Relaxed structures from a DFT study of Cu on Zn's site next to a vacancy of O in ZnO (P63mc)

They can include metastable forms and reference structures, such as a clean host or a free molecule. Learned potentials proposed many of the starting structures, and made any amorphous part.

A periodic cell (CuO149Zn149, charge +2, net moment 1 μB), relaxed in HSEsol:
299
Lattice="16.0773 0 0 -8.0386 13.9233 0 0 0 15.5023" pbc="T T T"
Zn 3.236 1.844 0.025
Zn 12.836 1.797 0.041
Zn 11.181 4.633 0.013
Cu -2.043 4.892 0.045
Zn -3.245 7.492 0.013
Zn 0.038 7.477 0.041
Zn -0.006 1.41 0.155
Zn 1.991 4.869 0.155
O -1.638 4.658 1.863
O -0.01 1.862 1.981
O 3.203 1.864 1.977
O 6.423 1.86 1.957
O 9.644 1.858 1.959
O 12.864 1.851 1.988
O 1.597 4.646 1.981
O 4.799 4.636 1.955
O 8.031 4.641 1.957
O 11.251 4.639 1.966
O -3.216 7.429 1.966
O 0.005 7.426 1.988
O 3.205 7.416 1.956
O 6.427 7.423 1.953
O 9.647 7.425 1.953
O -4.827 10.217 1.957
O -1.61 10.211 1.959
O 1.609 10.208 1.959
O 4.824 10.209 1.956
O 8.039 10.215 1.953
O -6.439 13.018 1.955
O -3.223 12.999 1.957
O -0.002 12.996 1.958
O 3.218 12.994 1.959
O 6.434 13.008 1.956
Zn 1.628 0.924 2.642
Zn 4.829 0.925 2.587
Zn 8.033 0.928 2.579
Zn 11.235 0.919 2.594
Zn 14.439 0.911 2.647
Zn -0.036 3.733 2.567
Zn 3.229 3.697 2.642
Zn 6.427 3.713 2.584
Zn 9.632 3.709 2.59
Zn 12.839 3.704 2.602
Zn -1.612 6.521 2.602
Zn 1.607 6.531 2.647
Zn 4.827 6.499 2.584
Zn 8.038 6.499 2.58
Zn 11.246 6.502 2.588
Zn -3.22 9.296 2.59
Zn -0.002 9.303 2.594
Zn 3.217 9.287 2.585
Zn 6.434 9.28 2.578
Zn 9.644 9.281 2.58
Zn -4.826 12.07 2.584
Zn -1.611 12.071 2.579
Zn 1.605 12.068 2.581
Zn 4.82 12.062 2.585
Zn 8.039 12.062 2.584
O 4.816 0.932 4.546
O 8.034 0.931 4.54
O -0.017 3.723 4.521
O 6.422 3.716 4.543
O 9.646 3.713 4.547
O 4.819 6.497 4.542
O 8.038 6.498 4.54
O 11.254 6.497 4.546
O -3.217 9.282 4.547
O 3.214 9.278 4.543
O 6.43 9.282 4.539
O 9.646 9.282 4.54
O -4.831 12.072 4.543
O -1.612 12.069 4.54
O 1.607 12.067 4.542
O 4.825 12.07 4.543
O 8.037 12.07 4.542
O 1.595 0.939 4.583
O 11.252 0.93 4.551
O 14.473 0.935 4.586
O 3.199 3.717 4.583
O 12.871 3.72 4.551
O -1.609 6.485 4.551
O 1.603 6.491 4.586
O -0.003 9.282 4.551
Zn -0.006 1.877 5.206
Zn 3.222 1.852 5.191
Zn 6.43 1.858 5.164
Zn 9.638 1.856 5.168
Zn 12.848 1.86 5.181
Zn -1.611 4.643 5.211
Zn 1.586 4.635 5.206
Zn 4.827 4.649 5.178
Zn 8.035 4.643 5.164
Zn 11.247 4.645 5.17
Zn -3.223 7.429 5.17
Zn -0.01 7.436 5.181
Zn 3.225 7.431 5.18
Zn 6.433 7.427 5.162
Zn 9.643 7.427 5.165
Zn -4.827 10.212 5.164
Zn -1.612 10.217 5.168
Zn 1.608 10.213 5.166
Zn 4.824 10.209 5.162
Zn 8.038 10.208 5.162
Zn -6.436 12.988 5.178
Zn -3.217 12.995 5.164
Zn -0.003 12.996 5.159
Zn 3.213 12.993 5.166
Zn 6.431 12.984 5.18
O 3.216 1.855 7.147
O 6.429 1.858 7.126
O 9.644 1.858 7.129
O 12.856 1.859 7.141
O 4.823 4.645 7.137
O 8.038 4.642 7.127
O 11.253 4.643 7.132
O -3.218 7.425 7.132
O -0.006 7.429 7.141
O 3.219 7.426 7.139
O 6.431 7.425 7.125
O 9.648 7.425 7.128
O -4.825 10.21 7.127
O -1.611 10.211 7.129
O 1.608 10.21 7.127
O 4.825 10.209 7.124
O 8.039 10.21 7.125
O -6.434 12.993 7.137
O -3.218 12.995 7.126
O -0.002 12.996 7.121
O 3.216 12.995 7.127
O 6.432 12.992 7.139
O -0.004 1.875 7.175
O -1.602 4.637 7.176
O 1.589 4.634 7.175
Zn 1.614 0.919 7.747
Zn 4.832 0.923 7.749
Zn 8.036 0.927 7.741
Zn 11.243 0.923 7.747
Zn 14.455 0.919 7.745
Zn 3.226 3.711 7.747
Zn 6.435 3.711 7.746
Zn 9.642 3.713 7.746
Zn 1.608 6.514 7.745
Zn 8.039 6.499 7.744
Zn -3.218 9.286 7.746
Zn -0.001 9.294 7.747
Zn 3.217 9.289 7.745
Zn 6.432 9.281 7.742
Zn 9.645 9.281 7.744
Zn -4.82 12.064 7.746
Zn -1.608 12.069 7.741
Zn 1.604 12.069 7.74
Zn 4.818 12.062 7.745
Zn -0.007 3.716 7.826
Zn 12.844 3.71 7.756
Zn -1.614 6.514 7.756
Zn 4.83 6.502 7.753
Zn 11.25 6.5 7.754
Zn 8.038 12.058 7.753
O 1.621 0.916 9.719
O 4.828 0.925 9.714
O 8.038 0.927 9.706
O 11.248 0.925 9.713
O 14.452 0.914 9.718
O 3.233 3.707 9.719
O 6.436 3.709 9.711
O 9.645 3.71 9.713
O 12.844 3.706 9.728
O -1.611 6.516 9.728
O 1.611 6.519 9.718
O 4.826 6.498 9.719
O 8.042 6.498 9.71
O 11.259 6.495 9.723
O -3.214 9.284 9.713
O 0 9.288 9.713
O 3.216 9.289 9.71
O 6.434 9.28 9.708
O 9.647 9.279 9.71
O -4.818 12.064 9.711
O -1.607 12.068 9.706
O 1.605 12.068 9.704
O 4.817 12.063 9.71
O 8.039 12.063 9.719
O -0.006 3.716 9.848
Zn -0.003 1.781 10.284
Zn 3.23 1.847 10.326
Zn 12.844 1.844 10.331
Zn 6.437 1.853 10.324
Zn 9.639 1.852 10.324
Zn 4.845 4.645 10.329
Zn 8.039 4.643 10.321
Zn 11.233 4.644 10.341
Zn -1.678 4.681 10.303
Zn 1.671 4.681 10.284
Zn -3.229 7.443 10.341
Zn 0.002 7.447 10.331
Zn 3.232 7.444 10.327
Zn 6.439 7.428 10.327
Zn 9.645 7.426 10.328
Zn -4.825 10.208 10.321
Zn -1.608 10.218 10.324
Zn 1.608 10.218 10.322
Zn 4.828 10.207 10.321
Zn 8.04 10.202 10.327
Zn -6.424 12.973 10.329
Zn -3.21 12.991 10.324
Zn -0.001 12.995 10.321
Zn 3.209 12.99 10.322
Zn 6.424 12.971 10.327
O -0.003 1.831 12.306
O 3.213 1.857 12.299
O 6.43 1.854 12.291
O 9.647 1.853 12.291
O 12.862 1.85 12.305
O 4.828 4.643 12.3
O 8.042 4.643 12.288
O 11.258 4.635 12.315
O -1.634 4.656 12.336
O 1.628 4.656 12.306
O -3.208 7.424 12.315
O 0.005 7.428 12.305
O 3.226 7.43 12.298
O 6.437 7.424 12.296
O 9.655 7.421 12.297
O -4.824 10.206 12.288
O -1.605 10.211 12.291
O 1.61 10.212 12.289
O 4.831 10.206 12.287
O 8.043 10.205 12.296
O -6.43 12.989 12.3
O -3.214 12.996 12.291
O 0 12.995 12.287
O 3.215 12.992 12.289
O 6.432 12.984 12.298
Zn -0.001 3.713 12.377
Zn 1.628 0.91 12.897
Zn 4.832 0.922 12.909
Zn 8.037 0.923 12.905
Zn 11.24 0.915 12.911
Zn 14.449 0.902 12.898
Zn 3.241 3.704 12.897
Zn 6.443 3.707 12.897
Zn 9.635 3.704 12.902
Zn 12.835 3.685 12.92
Zn -1.598 6.534 12.92
Zn 1.62 6.528 12.898
Zn 4.835 6.501 12.908
Zn 8.044 6.496 12.907
Zn 11.253 6.498 12.916
Zn -3.214 9.296 12.902
Zn 0.003 9.301 12.911
Zn 3.219 9.295 12.897
Zn 6.435 9.279 12.907
Zn 9.65 9.278 12.907
Zn -4.812 12.058 12.897
Zn -1.604 12.07 12.905
Zn 1.604 12.069 12.903
Zn 4.813 12.056 12.897
Zn 8.041 12.054 12.908
O 1.623 0.923 14.876
O 4.817 0.931 14.877
O 8.035 0.923 14.871
O 11.247 0.916 14.878
O 14.45 0.902 14.875
O 3.227 3.701 14.876
O 6.445 3.698 14.866
O 9.629 3.696 14.87
O 12.832 3.65 14.92
O 1.62 6.527 14.875
O 4.819 6.489 14.882
O 8.046 6.492 14.875
O 11.279 6.483 14.889
O -1.569 6.554 14.92
O -3.209 9.305 14.87
O 0.007 9.294 14.878
O 3.214 9.305 14.866
O 6.433 9.28 14.875
O 9.654 9.278 14.875
O -4.804 12.062 14.866
O -1.605 12.072 14.871
O 1.6 12.071 14.869
O 4.803 12.056 14.866
O 8.043 12.074 14.882
Zn 6.437 1.844 15.496
Zn 9.635 1.841 15.499
Zn 4.891 4.638 15.499
Zn 8.037 4.64 15.498
Zn 6.444 7.426 15.493
Zn 9.65 7.423 15.494
Zn 3.262 7.49 15.5
Zn -4.823 10.212 15.498
Zn -1.6 10.227 15.499
Zn 1.609 10.23 15.499
Zn 4.83 10.206 15.497
Zn 8.045 10.199 15.493
Zn -6.395 12.938 15.498
Zn 6.398 12.921 15.5
Zn -3.202 12.995 15.496
Zn -0.002 12.996 15.497
Zn 3.199 12.984 15.499

A periodic cell (CuO149Zn149, charge +1), relaxed in HSEsol:
299
Lattice="16.0773 0 0 -8.0386 13.9233 0 0 0 15.5023" pbc="T T T"
Zn 3.229 1.848 0.027
Zn 12.838 1.809 0.041
Zn 4.878 4.638 -0.001
Zn 11.238 4.636 0.001
Zn -3.22 7.441 0.001
Zn 0.029 7.47 0.041
Zn 3.257 7.487 0.001
Zn 1.609 10.23 0.001
Zn 4.828 10.207 -0.001
Zn -6.401 12.948 -0.001
Zn 6.398 12.927 0.001
Zn 3.199 12.983 0.001
Zn -0.023 1.448 0.155
Zn 1.949 4.864 0.155
O 12.861 1.84 1.991
O 0.003 1.852 1.991
O 3.208 1.86 1.98
O 6.423 1.859 1.959
O 9.641 1.854 1.955
O -1.612 4.643 1.963
O 1.613 4.64 1.991
O 4.804 4.636 1.958
O 8.027 4.641 1.959
O 11.243 4.636 1.964
O -3.217 7.436 1.964
O 0.013 7.434 1.991
O 3.208 7.417 1.961
O 6.425 7.424 1.958
O 9.643 7.427 1.955
O -4.829 10.219 1.959
O -1.609 10.216 1.955
O 1.612 10.211 1.963
O 4.824 10.209 1.961
O 8.037 10.215 1.958
O -6.437 13.014 1.958
O -3.222 13 1.959
O -0.003 12.996 1.959
O 3.216 12.99 1.963
O 6.435 13.005 1.96
Zn 1.63 0.923 2.643
Zn 4.83 0.923 2.591
Zn 8.035 0.929 2.577
Zn 11.237 0.924 2.589
Zn 14.442 0.919 2.643
Zn -0.049 3.74 2.575
Zn 3.231 3.696 2.643
Zn 6.429 3.713 2.585
Zn 9.639 3.71 2.578
Zn 12.878 3.727 2.561
Zn -1.612 6.476 2.561
Zn 1.601 6.525 2.643
Zn 4.825 6.497 2.586
Zn 8.04 6.498 2.578
Zn 11.255 6.496 2.57
Zn -3.217 9.289 2.578
Zn -0.005 9.298 2.589
Zn 3.215 9.285 2.587
Zn 6.434 9.28 2.581
Zn 9.646 9.28 2.578
Zn -4.825 12.068 2.585
Zn -1.61 12.069 2.577
Zn 1.603 12.069 2.583
Zn 4.82 12.065 2.587
Zn 8.04 12.064 2.586
O 8.032 0.929 4.541
O 0.007 3.708 4.549
O 6.422 3.714 4.546
O 9.637 3.711 4.541
O 12.86 3.711 4.546
O -1.607 6.499 4.546
O 4.822 6.496 4.546
O 8.035 6.498 4.541
O 11.249 6.5 4.535
O -3.219 9.29 4.541
O 3.216 9.28 4.546
O 6.43 9.282 4.543
O 9.643 9.285 4.541
O -4.829 12.073 4.546
O -1.612 12.071 4.541
O 1.606 12.067 4.545
O 4.825 12.067 4.546
O 8.038 12.068 4.546
O 1.604 0.931 4.586
O 4.818 0.931 4.551
O 11.247 0.924 4.55
O 14.476 0.927 4.585
O 3.211 3.714 4.586
O 1.611 6.492 4.585
O 0 9.289 4.55
Zn 11.249 4.643 5.145
Zn -3.22 7.428 5.145
Zn -0.002 1.869 5.203
Zn 3.223 1.851 5.196
Zn 6.431 1.858 5.167
Zn 9.639 1.857 5.161
Zn 12.848 1.862 5.163
Zn -1.611 4.642 5.158
Zn 1.595 4.635 5.203
Zn 4.83 4.648 5.183
Zn 8.036 4.643 5.161
Zn -0.012 7.434 5.163
Zn 3.225 7.431 5.18
Zn 6.433 7.427 5.164
Zn 9.645 7.426 5.157
Zn -4.827 10.211 5.161
Zn -1.612 10.216 5.161
Zn 1.608 10.213 5.165
Zn 4.824 10.209 5.165
Zn 8.038 10.207 5.164
Zn -6.434 12.985 5.183
Zn -3.217 12.993 5.167
Zn -0.003 12.996 5.161
Zn 3.213 12.992 5.165
Zn 6.431 12.984 5.18
O 6.428 1.858 7.13
O 9.641 1.857 7.124
O 12.855 1.851 7.128
O -1.602 4.637 7.141
O 4.824 4.644 7.143
O 8.034 4.643 7.125
O 11.245 4.645 7.113
O -3.224 7.431 7.113
O 0.001 7.434 7.128
O 3.221 7.428 7.14
O 6.43 7.426 7.128
O 9.642 7.428 7.122
O -4.828 10.213 7.125
O -1.611 10.214 7.124
O 1.61 10.212 7.128
O 4.824 10.209 7.128
O 8.037 10.21 7.128
O -6.434 12.992 7.143
O -3.219 12.996 7.13
O -0.003 12.996 7.125
O 3.214 12.992 7.128
O 6.431 12.988 7.14
O -0.001 1.865 7.174
O 3.217 1.855 7.154
O 1.6 4.637 7.174
Zn 8.037 0.927 7.745
Zn 11.243 0.925 7.74
Zn 14.455 0.92 7.74
Zn 9.642 3.714 7.737
Zn 12.845 3.712 7.716
Zn -1.616 6.512 7.716
Zn 1.607 6.514 7.74
Zn 8.039 6.498 7.743
Zn 11.25 6.499 7.733
Zn -3.219 9.284 7.737
Zn -0.003 9.293 7.74
Zn 3.215 9.289 7.748
Zn 6.432 9.281 7.746
Zn 9.646 9.28 7.743
Zn -1.608 12.068 7.745
Zn 1.603 12.069 7.743
Zn 4.817 12.063 7.748
Zn 1.613 0.919 7.754
Zn 4.832 0.923 7.755
Zn -0.01 3.718 7.792
Zn 3.225 3.712 7.754
Zn 6.436 3.712 7.751
Zn 4.829 6.502 7.757
Zn -4.82 12.063 7.751
Zn 8.037 12.059 7.757
O 1.618 0.918 9.727
O 4.826 0.926 9.72
O 8.037 0.927 9.709
O 11.244 0.924 9.704
O 14.455 0.915 9.712
O 3.229 3.709 9.727
O 6.433 3.71 9.717
O 9.64 3.71 9.702
O 12.836 3.704 9.685
O -1.614 6.523 9.685
O 1.611 6.516 9.712
O 4.825 6.498 9.723
O 8.039 6.498 9.709
O 11.253 6.497 9.7
O -3.217 9.289 9.702
O -0.002 9.292 9.704
O 3.214 9.288 9.713
O 6.432 9.281 9.712
O 9.646 9.281 9.709
O -4.821 12.065 9.717
O -1.608 12.068 9.709
O 1.603 12.069 9.707
O 4.817 12.064 9.713
O 8.038 12.064 9.723
O -0.005 3.715 9.804
Zn -0.007 1.8 10.286
Zn 3.227 1.849 10.333
Zn 6.436 1.854 10.331
Zn 9.642 1.857 10.326
Zn 12.844 1.853 10.314
Zn 4.841 4.646 10.335
Zn 8.042 4.643 10.325
Zn 11.236 4.645 10.32
Zn -1.678 4.681 10.256
Zn 1.653 4.674 10.286
Zn -3.228 7.438 10.32
Zn -0.007 7.442 10.314
Zn 3.225 7.441 10.33
Zn 6.438 7.427 10.331
Zn 9.647 7.424 10.324
Zn -4.824 10.206 10.325
Zn -1.611 10.213 10.326
Zn 1.604 10.216 10.325
Zn 4.825 10.209 10.326
Zn 8.04 10.203 10.331
Zn -6.426 12.977 10.335
Zn -3.211 12.991 10.331
Zn -0.002 12.996 10.326
Zn 3.208 12.995 10.325
Zn 6.422 12.978 10.33
O -0.007 1.846 12.306
O 12.86 1.849 12.277
O 3.211 1.858 12.306
O 6.429 1.855 12.297
O 9.646 1.857 12.292
O 4.822 4.642 12.306
O 8.039 4.642 12.29
O 11.249 4.643 12.283
O -1.653 4.666 12.25
O 1.612 4.651 12.306
O -3.22 7.428 12.283
O 0.005 7.43 12.277
O 3.221 7.428 12.299
O 6.433 7.424 12.298
O 9.648 7.424 12.29
O -4.824 10.208 12.29
O -1.609 10.209 12.292
O 1.606 10.212 12.29
O 4.828 10.207 12.291
O 8.041 10.208 12.298
O -6.432 12.995 12.306
O -3.216 12.997 12.297
O -0.003 12.996 12.291
O 3.213 12.995 12.29
O 6.431 12.988 12.299
Zn -0.034 3.732 12.42
Zn 1.617 0.919 12.903
Zn 4.83 0.924 12.915
Zn 8.041 0.927 12.91
Zn 11.249 0.926 12.914
Zn 14.441 0.915 12.897
Zn 3.228 3.708 12.903
Zn 6.442 3.71 12.904
Zn 9.646 3.713 12.911
Zn 12.837 3.699 12.916
Zn -1.609 6.525 12.916
Zn 1.605 6.528 12.898
Zn 4.83 6.502 12.913
Zn 8.045 6.496 12.91
Zn 11.256 6.496 12.91
Zn -3.216 9.281 12.911
Zn -0.001 9.287 12.914
Zn 3.214 9.294 12.9
Zn 6.433 9.28 12.911
Zn 9.65 9.277 12.91
Zn -4.815 12.058 12.904
Zn -1.605 12.064 12.91
Zn 1.603 12.069 12.907
Zn 4.812 12.061 12.901
Zn 8.037 12.058 12.913
O 1.611 0.933 14.88
O 4.814 0.933 14.882
O 8.036 0.926 14.875
O 11.242 0.902 14.876
O 14.451 0.892 14.871
O 12.77 3.593 14.857
O 3.212 3.706 14.88
O 6.439 3.702 14.871
O 9.634 3.708 14.874
O 1.629 6.531 14.871
O 4.818 6.49 14.885
O 8.037 6.495 14.876
O 11.253 6.497 14.875
O -1.55 6.636 14.857
O -3.218 9.294 14.874
O 0.016 9.305 14.876
O 3.217 9.305 14.869
O 6.432 9.281 14.879
O 9.647 9.284 14.876
O -4.81 12.064 14.871
O -1.608 12.069 14.875
O 1.599 12.071 14.871
O 4.804 12.054 14.869
O 8.042 12.074 14.885
Cu -2.057 4.9 15.346
Zn 6.437 1.847 15.499
Zn 9.646 1.853 15.492
Zn 8.044 4.641 15.498
Zn 6.44 7.426 15.497
Zn 9.647 7.425 15.494
Zn -4.821 10.204 15.498
Zn -1.606 10.211 15.492
Zn 8.043 10.202 15.497
Zn -3.205 12.993 15.499
Zn -0.003 12.996 15.496

A periodic cell (CuO149Zn149, charge -1), relaxed in HSEsol:
299
Lattice="16.0773 0 0 -8.0386 13.9233 0 0 0 15.5023" pbc="T T T"
Zn 6.425 1.855 0
Zn 9.65 1.855 0
Zn -1.585 4.62 0.03
Zn 1.581 4.62 0.03
Zn 4.811 4.636 0.001
Zn 8.037 4.638 0.002
Zn 11.264 4.636 0.001
Zn -3.209 7.416 0.007
Zn -0.002 7.414 0.009
Zn 3.206 7.416 0.007
Zn 6.427 7.425 0
Zn 9.647 7.425 0
Zn -4.823 10.213 0.003
Zn -1.609 10.206 0.003
Zn 1.606 10.206 0.003
Zn 4.82 10.213 0.003
Zn -3.221 12.997 0
Zn -0.002 12.994 0.003
Zn 3.218 12.997 0
O -0.001 1.885 1.937
O 3.212 1.855 1.953
O 6.427 1.855 1.965
O 9.647 1.855 1.965
O 12.863 1.855 1.953
O -1.561 4.604 1.99
O 1.558 4.604 1.99
O 4.809 4.636 1.965
O 8.037 4.639 1.968
O 11.265 4.636 1.965
O -3.201 7.411 1.973
O -0.001 7.416 1.972
O 3.198 7.411 1.973
O 6.426 7.425 1.965
O 9.648 7.425 1.965
O -4.82 10.212 1.969
O -1.608 10.206 1.969
O 1.605 10.206 1.969
O 4.817 10.212 1.969
O 8.037 10.215 1.96
O -6.435 13.008 1.954
O -3.218 12.994 1.964
O -0.001 12.993 1.968
O 3.216 12.994 1.964
O 6.432 13.008 1.954
Zn 4.809 0.932 2.587
Zn 8.037 0.93 2.585
Zn 11.265 0.932 2.587
Zn 1.581 0.952 2.61
Zn 14.493 0.952 2.609
Zn 3.192 3.706 2.592
Zn 6.421 3.713 2.586
Zn 9.653 3.713 2.586
Zn 12.883 3.706 2.592
Zn -1.597 6.461 2.599
Zn 1.594 6.461 2.6
Zn 4.817 6.492 2.585
Zn 8.037 6.498 2.585
Zn 11.258 6.492 2.585
Zn -3.216 9.271 2.589
Zn -0.001 9.27 2.588
Zn 3.213 9.271 2.589
Zn 6.43 9.286 2.584
Zn 9.644 9.286 2.584
Zn -4.837 12.077 2.59
Zn -1.613 12.065 2.586
Zn 1.611 12.065 2.586
Zn 4.834 12.077 2.59
Zn 8.037 12.08 2.581
Zn -0.002 3.661 2.824
O 4.816 0.938 4.549
O 11.259 0.938 4.549
O 1.58 0.981 4.54
O 14.495 0.981 4.54
O 4.821 6.499 4.547
O 8.037 6.501 4.549
O 11.254 6.499 4.547
O 6.431 9.285 4.548
O 9.644 9.285 4.548
O 8.037 12.074 4.54
O 8.037 0.931 4.551
O 3.178 3.733 4.552
O 6.42 3.721 4.551
O 9.655 3.721 4.551
O 12.897 3.732 4.552
O -1.591 6.417 4.563
O 1.588 6.418 4.563
O -3.214 9.26 4.554
O -0.001 9.259 4.554
O 3.212 9.26 4.554
O -4.843 12.078 4.553
O -1.613 12.062 4.552
O 1.611 12.062 4.552
O 4.84 12.078 4.552
Cu -0.001 2.349 5.017
Zn -1.419 4.487 5.105
Zn 1.417 4.487 5.105
Zn -6.463 13.074 5.148
Zn 6.46 13.074 5.148
Zn 3.174 1.865 5.155
Zn 6.422 1.86 5.166
Zn 9.653 1.86 5.166
Zn 12.901 1.865 5.155
Zn 4.789 4.639 5.163
Zn 8.037 4.641 5.164
Zn 11.286 4.639 5.163
Zn -3.187 7.383 5.16
Zn -0.001 7.387 5.163
Zn 3.184 7.383 5.16
Zn 6.425 7.428 5.166
Zn 9.65 7.428 5.166
Zn -4.822 10.218 5.16
Zn -1.609 10.2 5.166
Zn 1.606 10.2 5.166
Zn 4.82 10.218 5.16
Zn 8.037 10.228 5.162
Zn -3.23 13.002 5.161
Zn -0.001 12.994 5.165
Zn 3.227 13.003 5.161
O -0.001 1.891 7.09
O 3.226 1.861 7.126
O 6.433 1.858 7.132
O 9.642 1.858 7.132
O 12.849 1.861 7.126
O -1.604 4.645 7.091
O 1.602 4.645 7.091
O 4.825 4.646 7.13
O 8.038 4.643 7.132
O 11.25 4.646 7.13
O -3.217 7.427 7.127
O -0.001 7.431 7.129
O 3.214 7.427 7.127
O 6.43 7.429 7.133
O 9.645 7.429 7.133
O -4.822 10.213 7.129
O -1.608 10.211 7.132
O 1.605 10.211 7.132
O 4.82 10.213 7.128
O 8.037 10.213 7.13
O -6.432 13 7.121
O -3.213 12.996 7.129
O -0.001 12.995 7.131
O 3.21 12.996 7.128
O 6.429 13 7.121
Zn 4.817 0.931 7.742
Zn 8.037 0.929 7.748
Zn 11.258 0.931 7.742
Zn 1.574 0.959 7.68
Zn 14.501 0.959 7.68
Zn -0.001 3.707 7.723
Zn 3.199 3.72 7.717
Zn 6.426 3.715 7.745
Zn 9.649 3.715 7.745
Zn 12.876 3.72 7.717
Zn -1.607 6.484 7.722
Zn 1.605 6.484 7.722
Zn 4.82 6.5 7.746
Zn 8.038 6.5 7.748
Zn 11.255 6.5 7.746
Zn -3.217 9.28 7.743
Zn -0.001 9.279 7.749
Zn 3.215 9.281 7.743
Zn 6.429 9.289 7.745
Zn 9.646 9.288 7.745
Zn -4.832 12.077 7.734
Zn -1.611 12.067 7.747
Zn 1.608 12.067 7.747
Zn 4.83 12.077 7.734
Zn 8.037 12.08 7.731
O 1.608 0.932 9.677
O 4.825 0.929 9.712
O 8.037 0.928 9.717
O 11.25 0.928 9.712
O 14.467 0.931 9.677
O -0.001 3.725 9.701
O 3.215 3.719 9.693
O 6.43 3.715 9.715
O 9.644 3.715 9.715
O 12.86 3.719 9.694
O -1.61 6.501 9.698
O 1.607 6.501 9.698
O 4.822 6.5 9.716
O 8.038 6.499 9.717
O 11.253 6.5 9.716
O -3.217 9.283 9.714
O -0.001 9.283 9.718
O 3.214 9.283 9.714
O 6.43 9.283 9.714
O 9.645 9.283 9.714
O -4.822 12.067 9.706
O -1.608 12.066 9.716
O 1.606 12.066 9.716
O 4.82 12.066 9.706
O 8.038 12.067 9.704
Zn -0.001 1.858 10.287
Zn 3.206 1.86 10.304
Zn 6.428 1.858 10.331
Zn 9.647 1.858 10.331
Zn 12.869 1.859 10.304
Zn -1.61 4.644 10.313
Zn 1.608 4.644 10.313
Zn 4.816 4.64 10.326
Zn 8.037 4.642 10.333
Zn 11.259 4.64 10.326
Zn -3.212 7.424 10.329
Zn -0.001 7.419 10.324
Zn 3.209 7.424 10.329
Zn 6.428 7.428 10.332
Zn 9.647 7.428 10.333
Zn -4.824 10.214 10.328
Zn -1.61 10.209 10.333
Zn 1.607 10.209 10.333
Zn 4.822 10.214 10.328
Zn 8.038 10.217 10.326
Zn -6.433 13.008 10.305
Zn -3.219 12.997 10.327
Zn -0.001 12.995 10.334
Zn 3.217 12.996 10.327
Zn 6.43 13.008 10.305
O -0.001 1.856 12.261
O 3.214 1.86 12.278
O 6.43 1.857 12.299
O 9.644 1.857 12.299
O 12.86 1.86 12.278
O -1.612 4.644 12.28
O 1.61 4.644 12.28
O 4.82 4.64 12.296
O 8.037 4.641 12.301
O 11.255 4.64 12.296
O -3.213 7.424 12.298
O -0.001 7.421 12.296
O 3.21 7.424 12.298
O 6.428 7.426 12.301
O 9.646 7.426 12.301
O -4.823 10.21 12.297
O -1.609 10.209 12.302
O 1.606 10.209 12.302
O 4.82 10.21 12.297
O 8.037 10.211 12.295
O -6.431 12.996 12.278
O -3.216 12.994 12.295
O -0.001 12.994 12.302
O 3.214 12.994 12.295
O 6.428 12.996 12.278
Zn 1.602 0.933 12.894
Zn 4.815 0.931 12.908
Zn 8.037 0.929 12.919
Zn 11.259 0.931 12.908
Zn 14.473 0.933 12.894
Zn -0.001 3.711 12.886
Zn 3.207 3.712 12.915
Zn 6.426 3.714 12.917
Zn 9.648 3.714 12.917
Zn 12.868 3.712 12.915
Zn -1.607 6.489 12.923
Zn 1.604 6.489 12.923
Zn 4.818 6.496 12.917
Zn 8.037 6.498 12.918
Zn 11.256 6.495 12.917
Zn -3.217 9.279 12.92
Zn -0.001 9.275 12.918
Zn 3.215 9.279 12.92
Zn 6.429 9.285 12.916
Zn 9.645 9.285 12.916
Zn -4.829 12.07 12.911
Zn -1.611 12.066 12.919
Zn 1.608 12.066 12.919
Zn 4.827 12.07 12.911
Zn 8.037 12.074 12.902
O -0.002 3.712 14.842
O 1.603 0.931 14.857
O 4.819 0.928 14.875
O 8.037 0.928 14.885
O 11.255 0.928 14.875
O 14.472 0.931 14.857
O 3.202 3.715 14.88
O 6.426 3.714 14.884
O 9.648 3.714 14.884
O 12.872 3.715 14.88
O -1.607 6.481 14.89
O 1.603 6.481 14.89
O 4.819 6.496 14.884
O 8.037 6.497 14.885
O 11.255 6.496 14.884
O -3.217 9.275 14.887
O -0.001 9.274 14.886
O 3.214 9.275 14.887
O 6.429 9.283 14.883
O 9.646 9.283 14.883
O -4.827 12.067 14.877
O -1.61 12.064 14.886
O 1.607 12.064 14.886
O 4.824 12.067 14.877
O 8.037 12.07 14.869
Zn -0.002 1.87 15.496
Zn 3.204 1.855 15.498
Zn 12.87 1.854 15.499
Zn 8.037 10.218 15.498
Zn -6.436 13.007 15.497
Zn 6.433 13.007 15.497
